Relaxed structures from a DFT study of an O vacancy near the interface of monoclinic HfO2(001) on amorphous SiO2

They can include metastable forms and reference structures, such as a clean host or a free molecule. Learned potentials proposed many of the starting structures, and made any amorphous part.

A periodic cell (Hf50O177Si39, charge -1, net moment 1 μB), relaxed in r2SCAN:
266
Lattice="11.4649 0 0 0.1224 11.5557 0 0 0 26.6217" pbc="T T T"
O 10.494 1.825 0.116
O 0.515 4.069 0.065
O 2.905 8.628 0.11
O 7.937 8.819 0.106
O 3.452 11.308 0.088
O 1.196 6.713 0.21
O 6.174 4.144 0.304
O 2.784 2.286 0.515
O 9.609 5.292 0.495
O 0.6 9.288 0.519
O 7.458 0.232 0.638
Hf 5.683 11.39 0.7
O 5.483 6.984 0.753
Hf 3.573 6.758 0.951
Hf 10.005 8.993 0.974
Hf 0.785 2.214 1.23
Hf 7.775 4.465 1.257
Hf 9.137 0.759 1.413
Hf 4.745 3.173 1.387
Hf 0.144 5.567 1.585
Hf 2.427 10.082 1.564
Hf 6.842 7.965 1.684
O 1.207 0.294 1.777
O 8.324 2.66 1.813
O 3.631 4.88 1.751
O 5.868 9.701 1.884
O 10.642 7.33 1.993
O 5.49 1.427 2.357
O 10.153 10.662 2.409
O 7.766 6.141 2.474
O 0.934 3.751 2.55
O 3.314 8.326 2.577
O 10.831 1.725 2.745
O 8.634 8.645 2.718
O 6.309 3.996 2.829
O 1.689 6.246 2.827
O 3.888 10.95 2.769
O 3.57 2.835 3.233
O 10.343 5.092 3.223
O 8.168 0.537 3.298
O 1.279 9.717 3.284
O 5.91 7.556 3.5
Hf 7.173 2.277 3.698
Hf 2.644 4.598 3.708
Hf 9.516 6.95 3.716
Hf 0.361 11.541 3.664
Hf 4.863 9.328 3.754
Hf 4.004 1.035 4.035
Hf 1.807 7.907 4.142
Hf 8.699 10.275 4.106
Hf 10.89 3.334 4.165
Hf 6.344 5.663 4.184
O 1.969 0.767 4.406
O 6.684 10.008 4.448
O 8.886 3.03 4.495
O 4.349 5.361 4.483
O 11.258 7.534 4.556
O 5.898 1.29 5.03
O 10.586 10.526 5.049
O 1.349 3.612 5.11
O 8.255 5.904 5.118
O 3.688 8.222 5.168
O 11.184 1.448 5.332
O 4.404 10.703 5.343
O 6.635 3.756 5.388
O 2.101 6.057 5.43
O 8.982 8.361 5.367
O 3.633 2.023 5.911
O 1.401 8.94 5.929
O 8.317 11.254 5.936
O 10.539 4.355 5.969
O 5.992 6.557 6.059
Hf 1.627 1.712 6.294
Hf 10.887 8.587 6.347
Hf 6.313 10.928 6.302
Hf 8.514 4.032 6.358
Hf 3.965 6.324 6.401
Hf 9.946 0.386 6.716
Hf 5.358 2.721 6.729
Hf 0.819 5.034 6.812
Hf 7.74 7.312 6.798
Hf 3.151 9.621 6.755
O 2.184 11.415 7.03
O 8.989 2.196 7.094
O 6.743 9.083 7.087
O 4.42 4.509 7.163
O 11.368 6.83 7.233
O 6.254 1.018 7.644
O 10.932 10.24 7.643
O 1.71 3.317 7.73
O 8.623 5.622 7.768
O 4.053 7.921 7.777
O 0.149 1.265 7.931
O 4.826 10.491 7.925
O 7.057 3.602 7.995
O 9.395 8.157 8.019
O 2.499 5.881 8.074
O 8.891 0.059 8.522
O 2.071 9.273 8.522
O 4.337 2.405 8.558
O 11.219 4.688 8.631
O 6.706 6.995 8.688
Hf 7.964 1.849 8.898
Hf 5.706 8.77 8.948
Hf 1.148 11.095 8.877
Hf 3.389 4.182 9.019
Hf 10.281 6.49 9.084
Hf 4.757 0.564 9.298
Hf 0.241 2.871 9.384
Hf 9.448 9.792 9.355
Hf 7.141 5.175 9.463
Hf 2.544 7.531 9.495
O 2.764 0.231 9.664
O 7.448 9.502 9.689
O 9.705 2.458 9.792
O 5.144 4.838 9.922
O 0.586 7.07 9.926
O 6.649 0.81 10.223
O 11.338 10.092 10.195
O 2.114 3.135 10.344
O 9.012 5.364 10.39
O 4.49 7.691 10.421
O 0.521 0.965 10.513
O 7.402 3.257 10.524
O 5.184 10.191 10.491
O 2.896 5.561 10.703
O 9.754 7.894 10.714
O 4.39 1.569 11.107
O 2.164 8.794 11.133
O 9.044 10.888 11.113
O 11.347 3.838 11.262
O 6.754 6.064 11.542
Hf 2.369 1.179 11.551
Hf 9.297 3.581 11.565
Hf 7.123 10.412 11.569
Hf 4.749 5.876 11.72
Hf 0.163 8.204 11.739
Hf 6.206 2.162 11.801
Hf 10.835 11.474 11.807
Hf 3.924 9.433 11.923
Hf 1.66 4.523 12.111
O 7.586 8.713 12.348
O 3.081 11.105 12.341
Hf 8.452 6.976 12.406
O 9.724 1.649 12.617
O 5.074 3.798 12.596
O 1.502 6.828 12.597
O 11.057 9.793 12.724
O 7.324 0.63 12.765
O 2.677 2.802 12.929
O 7.705 3.029 13.03
O 4.034 7.685 13.044
O 5.525 10.439 13.029
O 0.758 0.677 13.084
O 9.414 4.893 13.054
O 10.524 7.022 13.181
O 3.309 5.391 13.4
Si 8.377 1.649 13.554
O 5.024 1.492 13.685
Si 4.148 2.934 13.657
O 0.521 4.716 13.681
Si 2.717 6.904 13.67
Si 10.628 5.527 13.932
O 1.668 9.914 14.266
Si 5.467 11.465 14.297
O 8.077 6.827 14.354
Si 0.935 11.383 14.467
O 8.493 1.498 15.127
O 2.216 7.519 15.085
O 10.927 11.206 15.123
O 4.054 3.289 15.199
O 4.24 11.031 15.217
O 6.782 11.32 15.174
O 10.394 5.289 15.513
O 9.064 8.97 15.463
O 1.78 0.577 15.551
Si 1.527 8.941 15.583
Si 8.285 7.599 15.755
Si 8.031 0.146 16.041
O 11.469 8.904 16.022
Si 10.122 10.077 16.098
Si 3.059 4.09 16.214
Si 3.051 11.22 16.275
O 6.813 7.808 16.395
O 3.856 5.476 16.519
O 2.47 9.748 16.675
Si 10.296 5.789 17.041
O 9.063 6.82 16.984
O 0.277 6.419 17.439
O 3.464 0.527 17.527
O 7.331 0.666 17.488
O 2.942 3.194 17.559
O 4.551 7.839 17.59
Si 6.1 8.326 17.728
O 6.309 9.902 17.82
O 10.255 10.178 17.755
Si 4.028 6.335 17.87
O 10.041 4.663 18.222
Si 2.888 1.794 18.354
O 2.638 6.371 18.648
Si 6.959 11.155 18.611
O 1.36 1.453 18.73
O 5.115 5.59 18.822
Si 1.066 6.514 18.843
O 6.644 7.681 19.134
Si 9.88 10.659 19.231
O 10.477 0.519 19.548
O 0.786 7.929 19.508
O 8.276 10.743 19.476
O 5.638 0.03 19.603
O 3.824 1.964 19.66
Si 10.694 4.424 19.71
O 0.558 5.334 19.816
Si 0.261 1.452 19.913
Si 6.096 6.348 19.859
O 11.106 2.92 20.041
O 7.307 5.378 20.254
O 10.485 9.636 20.343
Si 4.693 0.921 20.541
O 1.675 10.165 20.469
Si 0.497 9.042 20.591
O 9.722 4.851 20.929
O 5.266 6.688 21.231
O 1.04 1.008 21.291
O 3.585 0.071 21.417
O 5.771 1.711 21.445
Si 8.249 5.009 21.509
Si 2.122 11.271 21.576
O 5.125 4.139 21.967
O 7.674 3.607 22.145
O 0.559 8.459 22.108
Si 6.185 2.974 22.336
Si 4.948 5.676 22.448
O 8.239 6.233 22.599
O 1.749 10.607 23.041
O 3.491 5.819 23.083
Si 0.785 9.331 23.445
O 5.952 5.895 23.705
O 6.035 2.422 23.863
Si 7.36 6.625 23.916
O 10.822 9.808 24.015
O 7.087 8.178 24.239
O 10.117 0.693 24.345
O 11.23 2.974 24.425
O 1.723 4.643 24.399
O 8.295 10.392 24.508
O 3.514 1.427 24.588
Si 3.231 5.167 24.552
O 1.384 8.389 24.613
O 10.719 5.494 24.75
Si 9.817 10.754 24.823
Si 4.805 2.412 24.889
O 4.171 3.889 24.917
Si 0.329 4.346 25.074
Si 11.088 1.601 25.214
O 8.135 6.017 25.212
Si 7.271 9.404 25.297
O 1.122 1.053 25.678
O 3.475 6.216 25.7
Si 9.66 6.202 25.741
O 5.944 10.198 25.72
Si 2.758 1.079 25.981
O 10.127 7.706 25.996
Si 1.408 8.199 26.208
O 5.221 1.816 26.361
O 9.976 10.757 26.444

A periodic cell (Hf50O177Si39, charge +2), relaxed in HSE06:
266
Lattice="11.4649 0 0 0.1224 11.5557 0 0 0 26.6217" pbc="T T T"
O 10.452 1.854 0.116
O 0.486 4.096 0.057
O 2.875 8.651 0.11
O 7.913 8.849 0.094
O 3.412 11.329 0.097
O 1.172 6.743 0.207
O 6.135 4.152 0.325
O 2.744 2.311 0.527
O 9.575 5.319 0.495
O 0.574 9.311 0.523
O 7.425 0.257 0.642
O 5.458 7.005 0.74
Hf 5.656 11.407 0.683
Hf 3.551 6.787 0.922
Hf 9.978 9.023 0.965
Hf 0.748 2.238 1.226
Hf 7.737 4.486 1.263
Hf 9.095 0.795 1.416
Hf 4.701 3.2 1.412
Hf 0.101 5.596 1.576
Hf 2.382 10.106 1.563
Hf 6.806 7.997 1.67
O 1.164 0.32 1.789
O 8.281 2.686 1.838
O 3.589 4.917 1.764
O 5.814 9.719 1.874
O 10.603 7.358 2.002
O 5.447 1.455 2.386
O 10.101 10.693 2.406
O 0.878 3.782 2.544
O 7.719 6.168 2.474
O 3.257 8.347 2.574
O 10.792 1.749 2.745
O 8.592 8.671 2.713
O 6.275 4.019 2.846
O 1.624 6.267 2.841
O 3.836 10.967 2.779
O 3.515 2.858 3.237
O 10.281 5.11 3.208
O 8.126 0.561 3.301
O 1.225 9.738 3.283
O 5.868 7.58 3.49
Hf 0.184 0 3.654
Hf 7.119 2.285 3.696
Hf 2.592 4.623 3.69
Hf 9.466 6.965 3.699
Hf 4.81 9.341 3.736
Hf 3.944 1.052 4.028
Hf 10.83 3.358 4.146
Hf 1.746 7.929 4.127
Hf 8.64 10.297 4.097
Hf 6.291 5.69 4.173
O 1.91 0.79 4.415
O 6.625 10.051 4.441
O 8.831 3.034 4.524
O 4.295 5.391 4.485
O 11.2 7.544 4.578
O 5.835 1.31 5.056
O 1.278 3.636 5.101
O 8.192 5.93 5.126
O 10.518 10.549 5.059
O 3.619 8.246 5.159
O 11.123 1.47 5.34
O 4.34 10.718 5.335
O 6.581 3.771 5.415
O 2.047 6.073 5.435
O 8.927 8.383 5.365
O 3.572 2.038 5.912
O 10.474 4.399 5.948
O 1.339 8.974 5.927
O 8.251 11.29 5.94
O 5.933 6.573 6.059
Hf 1.57 1.741 6.269
Hf 8.466 4.039 6.347
Hf 10.832 8.62 6.325
Hf 6.248 10.978 6.271
Hf 3.914 6.343 6.37
Hf 9.867 0.432 6.708
Hf 5.285 2.751 6.725
Hf 3.086 9.656 6.723
Hf 0.752 5.055 6.774
Hf 7.683 7.336 6.769
O 6.657 9.099 7.038
O 2.11 11.443 7.049
O 4.314 4.517 7.149
O 8.935 2.237 7.162
O 11.336 6.869 7.267
O 6.178 1.051 7.69
O 1.622 3.352 7.712
O 10.852 10.281 7.66
O 8.56 5.641 7.781
O 3.967 7.955 7.757
O 0.07 1.288 7.943
O 4.758 10.545 7.902
O 7 3.609 8.04
O 9.343 8.173 8.012
O 2.425 5.899 8.095
O 8.82 0.106 8.538
O 1.998 9.297 8.533
O 4.246 2.435 8.56
O 11.105 4.688 8.589
O 6.661 7.032 8.679
Hf 7.852 1.863 8.947
Hf 5.652 8.811 8.853
Hf 1.087 11.127 8.861
Hf 3.281 4.182 8.989
Hf 10.221 6.489 9.041
Hf 4.684 0.605 9.293
Hf 0.073 2.874 9.339
Hf 9.399 9.834 9.3
Hf 7.123 5.189 9.417
Hf 2.445 7.545 9.426
O 7.385 9.584 9.591
O 2.688 0.3 9.676
O 5.09 4.939 9.803
O 9.555 2.476 9.887
O 0.526 6.982 9.998
O 11.302 10.071 10.212
O 6.511 0.863 10.324
O 1.898 3.204 10.304
O 8.952 5.402 10.428
O 4.406 7.743 10.358
O 5.093 10.207 10.432
O 0.441 0.982 10.526
O 7.266 3.306 10.678
O 9.701 7.927 10.709
O 2.856 5.54 10.764
O 4.261 1.71 11.117
O 2.084 8.734 11.144
O 9.012 10.862 11.091
O 11.114 3.917 11.214
Hf 2.309 1.245 11.531
Hf 4.794 6.02 11.471
O 6.754 6.131 11.482
Hf 7.047 10.415 11.462
Hf 9.101 3.599 11.642
Hf 0.127 8.239 11.708
Hf 10.786 11.455 11.787
Hf 1.318 4.644 11.937
Hf 3.852 9.428 11.852
Hf 6.008 2.12 12.015
O 7.468 8.693 12.202
Hf 8.482 7.065 12.264
O 3.01 11.109 12.272
O 4.976 4.011 12.616
O 9.686 1.605 12.65
O 1.463 6.769 12.659
O 7.306 0.475 12.754
O 2.461 3.07 12.811
O 11.036 9.809 12.779
O 3.976 7.545 12.978
O 5.428 10.238 12.96
O 0.737 0.718 13.105
O 10.515 7 13.074
O 7.644 2.87 13.243
O 9.147 5.012 13.152
Si 8.342 1.445 13.54
Si 3.69 3.795 13.548
O 5.12 1.263 13.705
O 0.3 4.671 13.659
Si 2.68 6.869 13.691
O 3.131 5.299 13.852
Si 10.475 5.57 13.934
Si 5.364 11.291 14.187
O 1.661 9.919 14.297
O 8.353 7.45 14.366
Si 1.022 11.438 14.452
O 3.919 3.16 15.041
O 8.542 0.91 15.066
O 2.261 7.523 15.119
O 6.647 10.831 15.092
O 4.213 10.838 15.218
O 11.068 11.269 15.265
O 1.878 0.592 15.547
O 10.317 5.526 15.56
Si 1.605 8.93 15.578
Si 8.336 7.999 15.817
O 8.911 9.803 15.879
Si 7.91 11.292 15.88
O 11.5 8.825 16.029
Si 10.568 10.119 16.26
Si 3.085 11.175 16.277
Si 3.666 3.83 16.415
O 6.871 8.032 16.451
O 4.139 5.302 16.576
O 2.408 9.749 16.733
O 9.288 7.355 16.97
Si 10.322 6.081 17.07
O 7.477 0.213 17.38
O 3.533 0.439 17.544
O 0.33 6.614 17.493
O 3 3.043 17.556
O 4.614 7.68 17.663
O 10.444 10.612 17.762
Si 6.135 8.225 17.867
Si 4.118 6.191 17.981
O 6.214 9.764 18.209
O 9.98 4.99 18.261
Si 2.935 1.634 18.437
O 2.642 6.074 18.513
Si 7.055 11.019 18.744
O 1.401 1.376 18.764
O 5.154 5.412 18.922
Si 1.164 6.58 18.877
O 6.774 7.42 19.11
Si 10.041 10.752 19.335
O 1.295 8.021 19.533
O 8.432 10.688 19.527
O 5.829 0.185 19.634
O 3.911 1.93 19.663
Si 10.683 4.565 19.709
O 10.534 0.59 19.841
O 11.221 3.052 19.804
O 0.496 5.534 19.883
Si 6.171 6.174 19.944
Si 0.341 1.571 19.993
O 10.709 9.531 20.131
O 7.354 5.192 20.332
O 1.764 10.362 20.488
Si 4.815 0.965 20.62
Si 0.745 9.105 20.571
O 9.758 4.778 21
O 5.313 6.64 21.237
O 1.194 1.211 21.34
O 3.692 0.136 21.476
O 5.875 1.76 21.502
Si 8.301 4.954 21.627
Si 2.207 11.414 21.654
O 5.206 4.142 22.031
O 0.695 8.559 22.083
O 7.755 3.586 22.326
Si 6.25 2.986 22.463
Si 4.965 5.673 22.5
O 8.235 6.249 22.608
O 3.486 5.805 23.061
O 1.77 10.718 23.068
Si 0.813 9.418 23.452
O 5.948 5.95 23.741
O 6.027 2.4 23.948
Si 7.359 6.673 23.932
O 10.817 9.868 23.941
O 7.089 8.227 24.214
O 10.102 0.724 24.336
O 11.199 3.001 24.42
O 1.687 4.666 24.373
Si 3.193 5.176 24.541
O 8.291 10.418 24.483
O 3.478 1.444 24.605
O 1.373 8.467 24.618
O 10.691 5.518 24.746
Si 9.81 10.782 24.801
Si 4.76 2.425 24.928
O 4.142 3.904 24.897
Si 0.301 4.37 25.069
Si 11.053 1.636 25.221
O 8.122 6.06 25.218
Si 7.263 9.446 25.285
O 1.086 1.096 25.698
O 3.439 6.232 25.677
Si 9.646 6.23 25.747
O 5.935 10.235 25.7
Si 2.722 1.104 26.002
O 10.118 7.73 25.999
Si 1.379 8.228 26.21
O 5.158 1.834 26.4
O 9.965 10.769 26.418

A periodic cell (Hf50O177Si39, charge +2), relaxed in HSE06:
266
Lattice="11.4649 0 0 0.1224 11.5557 0 0 0 26.6217" pbc="T T T"
O 10.452 1.853 0.128
O 0.479 4.095 0.068
O 2.882 8.645 0.116
O 7.909 8.842 0.091
O 3.411 11.328 0.098
O 1.168 6.744 0.199
O 6.147 4.146 0.328
O 2.747 2.311 0.531
O 9.562 5.324 0.481
O 0.579 9.311 0.523
O 7.428 0.25 0.652
O 5.459 6.998 0.746
Hf 5.658 11.405 0.693
Hf 3.553 6.78 0.934
Hf 9.982 9.018 0.962
Hf 0.751 2.236 1.234
Hf 7.747 4.478 1.27
Hf 9.1 0.786 1.422
Hf 4.712 3.194 1.413
Hf 0.108 5.597 1.577
Hf 2.392 10.103 1.565
Hf 6.813 7.987 1.671
O 1.175 0.318 1.793
O 8.289 2.677 1.843
O 3.604 4.91 1.773
O 5.825 9.711 1.878
O 10.606 7.351 1.996
O 5.457 1.451 2.383
O 10.113 10.686 2.409
O 7.729 6.16 2.482
O 0.891 3.778 2.556
O 3.271 8.344 2.578
O 8.601 8.664 2.711
O 10.803 1.746 2.754
O 1.643 6.263 2.831
O 3.853 10.965 2.775
O 6.283 4.013 2.85
O 3.526 2.85 3.242
O 10.296 5.106 3.21
O 8.14 0.555 3.312
O 1.243 9.735 3.286
O 5.875 7.569 3.492
Hf 7.134 2.283 3.702
Hf 2.603 4.613 3.695
Hf 9.475 6.959 3.697
Hf 4.824 9.335 3.737
Hf 0.325 11.552 3.657
Hf 3.961 1.047 4.034
Hf 1.762 7.922 4.127
Hf 8.658 10.287 4.097
Hf 10.844 3.353 4.158
Hf 6.302 5.682 4.18
O 1.929 0.785 4.423
O 6.644 10.033 4.443
O 8.845 3.044 4.519
O 4.31 5.369 4.501
O 11.214 7.545 4.562
O 5.85 1.3 5.05
O 1.298 3.625 5.124
O 8.209 5.918 5.132
O 10.539 10.54 5.055
O 3.637 8.232 5.164
O 11.144 1.461 5.339
O 4.36 10.708 5.333
O 6.597 3.762 5.418
O 2.059 6.06 5.434
O 8.94 8.368 5.364
O 3.593 2.039 5.925
O 1.356 8.955 5.926
O 8.278 11.266 5.947
O 10.494 4.38 5.969
O 5.95 6.566 6.064
Hf 1.589 1.735 6.28
Hf 10.849 8.602 6.321
Hf 6.272 10.955 6.272
Hf 8.479 4.049 6.351
Hf 3.928 6.33 6.377
Hf 9.904 0.411 6.697
Hf 5.311 2.741 6.733
Hf 3.105 9.64 6.723
Hf 0.774 5.045 6.796
Hf 7.701 7.324 6.777
O 2.129 11.429 7.039
O 8.955 2.221 7.124
O 6.676 9.078 7.057
O 4.37 4.523 7.194
O 11.321 6.837 7.241
O 10.881 10.263 7.648
O 6.209 1.042 7.662
O 1.661 3.341 7.759
O 8.575 5.636 7.798
O 3.991 7.939 7.766
O 0.106 1.291 7.945
O 4.784 10.519 7.894
O 7.024 3.615 8.046
O 9.356 8.168 8.011
O 2.448 5.89 8.08
O 8.871 0.096 8.534
O 2.026 9.285 8.517
O 4.284 2.417 8.584
O 11.157 4.689 8.64
O 6.662 7.002 8.7
Hf 1.101 11.101 8.845
Hf 7.936 1.867 8.897
Hf 5.653 8.771 8.875
Hf 3.323 4.181 9.009
Hf 10.23 6.483 9.045
Hf 4.721 0.57 9.265
Hf 9.402 9.815 9.3
Hf 0.173 2.878 9.387
Hf 2.471 7.528 9.436
Hf 7.097 5.188 9.466
O 7.398 9.552 9.601
O 2.727 0.237 9.665
O 9.646 2.498 9.86
O 5.098 4.853 9.938
O 0.516 7.081 9.924
O 6.602 0.829 10.226
O 11.289 10.067 10.198
O 2.027 3.141 10.389
O 4.409 7.684 10.405
O 5.121 10.183 10.424
O 0.476 0.949 10.509
O 8.954 5.398 10.463
O 7.372 3.279 10.616
O 2.825 5.541 10.717
O 9.676 7.908 10.719
O 4.358 1.561 11.145
O 2.083 8.779 11.114
O 8.994 10.864 11.104
O 11.266 3.878 11.313
Hf 2.332 1.165 11.503
Hf 7.048 10.399 11.457
Hf 9.25 3.615 11.631
O 6.702 6.082 11.585
Hf 4.702 5.921 11.661
Hf 0.124 8.221 11.692
Hf 6.183 2.153 11.801
Hf 3.842 9.416 11.831
Hf 10.791 11.433 11.767
Hf 1.578 4.539 12.122
O 7.446 8.688 12.224
Hf 8.457 7.044 12.286
O 2.997 11.084 12.348
O 9.671 1.575 12.619
O 5.053 3.744 12.632
O 1.449 6.821 12.606
O 7.212 0.535 12.766
O 11.016 9.796 12.764
O 5.418 10.366 12.935
O 2.598 2.784 12.96
O 3.971 7.712 13.025
O 0.685 0.691 13.095
O 10.507 7.012 13.094
O 7.669 2.894 13.193
O 9.251 4.962 13.166
O 3.271 5.386 13.42
Si 8.335 1.465 13.518
Si 4.088 2.859 13.575
Si 2.688 6.897 13.63
O 4.917 1.405 13.735
O 0.422 4.723 13.742
Si 10.55 5.583 13.941
Si 5.276 11.35 14.181
O 1.602 9.911 14.304
O 8.316 7.431 14.373
Si 0.95 11.418 14.445
O 8.537 0.929 15.039
O 2.212 7.497 15.086
O 6.556 11.023 15.116
O 4.038 3.241 15.155
O 4.128 10.895 15.185
O 11.006 11.253 15.28
O 1.795 0.597 15.54
O 10.324 5.543 15.56
Si 1.564 8.903 15.566
Si 8.297 7.983 15.821
O 8.839 9.824 15.874
Si 7.883 11.344 15.879
O 11.458 8.818 16.043
Si 10.514 10.104 16.279
Si 3.003 11.189 16.272
Si 3.536 3.947 16.418
O 6.83 8 16.448
O 3.862 5.457 16.566
O 2.376 9.742 16.716
O 9.277 7.372 16.966
Si 10.322 6.099 17.063
O 7.478 0.278 17.378
O 3.472 0.494 17.502
O 2.864 3.121 17.537
O 0.345 6.598 17.486
O 4.562 7.764 17.674
O 10.379 10.573 17.79
Si 6.102 8.255 17.861
Si 4.029 6.287 17.993
O 6.241 9.802 18.14
O 9.956 5.02 18.254
Si 2.873 1.692 18.397
O 2.627 6.203 18.699
Si 7.017 11.074 18.725
O 1.357 1.38 18.753
O 5.13 5.453 18.817
Si 1.104 6.65 18.915
O 6.723 7.461 19.12
Si 9.976 10.814 19.355
O 1.128 8.129 19.483
O 5.737 0.203 19.573
O 3.868 1.993 19.61
O 8.369 10.771 19.553
Si 10.649 4.607 19.706
O 10.47 0.676 19.79
O 11.244 3.117 19.783
O 0.415 5.626 19.927
Si 6.116 6.18 19.902
Si 0.302 1.616 19.976
O 10.622 9.646 20.238
O 7.293 5.193 20.298
O 1.711 10.411 20.486
Si 4.758 1.015 20.571
Si 0.667 9.177 20.591
O 9.696 4.762 20.979
O 5.234 6.616 21.188
O 1.131 1.25 21.337
O 3.637 0.204 21.443
O 5.848 1.785 21.44
Si 8.242 4.966 21.596
Si 2.159 11.463 21.646
O 5.149 4.137 22.029
O 0.687 8.586 22.086
O 7.702 3.606 22.311
Si 6.207 2.987 22.438
Si 4.924 5.675 22.481
O 8.198 6.275 22.559
O 3.458 5.815 23.073
O 1.747 10.757 23.064
Si 0.811 9.441 23.459
O 5.931 5.97 23.7
O 5.998 2.366 23.911
Si 7.344 6.687 23.902
O 10.813 9.873 23.954
O 7.074 8.236 24.207
O 10.092 0.729 24.346
O 11.187 3.002 24.432
O 1.694 4.637 24.393
O 8.284 10.42 24.49
O 3.464 1.446 24.607
Si 3.194 5.168 24.552
O 1.387 8.491 24.618
O 10.704 5.525 24.746
Si 9.802 10.786 24.809
Si 4.755 2.415 24.92
O 4.16 3.904 24.891
Si 0.299 4.367 25.078
Si 11.047 1.636 25.231
O 8.128 6.064 25.169
Si 7.255 9.446 25.287
O 1.081 1.097 25.706
O 3.44 6.22 25.691
Si 9.64 6.233 25.73
O 5.93 10.236 25.707
Si 2.718 1.103 26.007
O 10.112 7.733 25.991
Si 1.386 8.231 26.209
O 5.162 1.83 26.391
O 9.961 10.77 26.426
